Relaxed point defects in SnGe (F-43m)

Each is one defect in a periodic cell, named by the atoms that it adds and removes. Nearby atoms may have rearranged, and its site needn't be the most stable one. Unless it was free, the lattice is the bulk crystal's, which may come from another functional.

As in place of one Sn atom (AsGe27Sn26), relaxed in r2SCAN:
54
Lattice="-9.1934 0 9.1934 9.1934 -9.1934 0 0 9.1934 9.1934" pbc="T T T"
Sn 6.139 -6.139 0.016
Sn 3.054 -3.054 0.016
As 0 0 0
Sn 6.139 -9.177 3.054
Sn 3.066 -6.128 3.066
Sn 9.177 -6.139 3.054
Sn 0.016 -3.054 3.054
Sn 6.128 -3.066 3.066
Sn 3.054 -0.016 3.054
Ge 4.597 -4.597 4.597
Ge 1.533 -1.533 4.604
Ge -1.533 1.533 4.604
Sn 3.054 -9.177 6.139
Sn 0.016 -6.139 6.139
Sn 6.128 -6.128 6.128
Sn -3.064 -3.064 6.129
Sn 3.066 -3.066 6.128
Sn 9.177 -3.054 6.139
Sn 0 0 6.132
Sn 6.139 -0.016 6.139
Sn 3.064 3.064 6.129
Ge 1.533 -4.589 7.66
Ge -1.533 -1.533 7.661
Ge 4.589 -1.533 7.66
Ge -4.589 1.533 7.66
Ge 1.533 1.533 7.661
Ge -1.533 4.589 7.66
Sn 3.054 -6.139 9.177
Sn 0 -3.062 9.193
Sn 6.139 -3.054 9.177
Sn -3.062 0 9.193
Sn 3.062 0 9.193
Sn 0 3.062 9.193
Ge -1.533 -4.589 10.727
Ge -4.589 -1.533 10.727
Ge 1.533 -1.533 10.726
Ge -7.709 1.485 10.678
Ge -1.533 1.533 10.726
Ge 4.589 1.533 10.727
Ge -4.597 4.597 10.729
Ge 1.533 4.589 10.727
Ge -1.485 7.709 10.678
Sn 0 0 12.255
Sn -3.064 3.064 12.258
Sn -6.129 6.129 12.258
Ge -1.533 -1.533 13.783
Ge -4.597 1.535 13.79
Ge 1.533 1.533 13.783
Ge -7.658 4.597 13.79
Ge -1.535 4.597 13.79
Ge -4.597 7.658 13.79
Ge -1.485 1.485 16.902
Ge -4.597 4.597 16.852
Ge -7.709 7.709 16.902

As in place of one Ge atom (AsGe26Sn27), relaxed in r2SCAN:
54
Lattice="-9.1934 0 9.1934 9.1934 -9.1934 0 0 9.1934 9.1934" pbc="T T T"
Sn 6.123 -6.127 0.002
Sn 3.068 -3.072 0.003
Sn 3.069 -6.127 3.066
Sn 9.162 -6.094 3.099
Sn 6.134 -3.062 3.074
Sn 3.101 -0.033 3.099
Ge 4.6 -4.596 4.597
Ge 1.519 -1.537 4.606
Ge -1.535 1.517 4.606
Sn 3.068 -9.19 6.12
Sn 6.134 -6.118 6.131
Sn -3.06 -3.062 6.131
Sn 3.078 -3.062 6.131
Sn 9.191 -3.062 6.13
Sn 0.007 0.005 6.143
Sn 6.133 -0.004 6.13
Sn 3.068 3.066 6.14
Ge 1.519 -4.587 7.656
Ge -1.529 -1.531 7.661
Ge 4.601 -1.528 7.664
Ge -4.585 1.517 7.657
Ge 1.538 1.536 7.669
Ge -1.526 4.599 7.664
Sn 3.101 -6.094 9.16
Sn 6.133 -3.062 9.188
Sn 0.007 -3.05 9.197
Sn -3.048 0.005 9.197
Sn 3.07 0.003 9.195
Sn 9.165 -0.03 9.163
Sn 0.005 3.068 9.195
Ge -1.534 -4.587 10.709
Ge -4.585 -1.536 10.71
Ge 1.538 -1.524 10.728
As -7.657 1.535 10.728
Ge -1.521 1.536 10.728
Ge 4.597 1.535 10.727
Ge -4.587 4.604 10.743
Ge 1.537 4.595 10.727
Ge -1.534 7.657 10.744
Sn 3.068 -3.052 12.258
Sn 0.005 0.003 12.26
Sn 6.123 0.003 12.259
Sn -3.05 3.066 12.258
Sn 0.006 6.121 12.258
Ge -1.526 -1.528 13.791
Ge 1.537 1.535 13.787
Ge -4.587 1.551 13.796
Ge -7.64 4.604 13.797
Ge -1.53 4.601 13.793
Ge -4.591 7.662 13.794
Sn 0.006 3.066 15.313
Ge -1.534 1.552 16.85
Ge -4.591 4.601 16.854
Ge -7.64 7.658 16.85
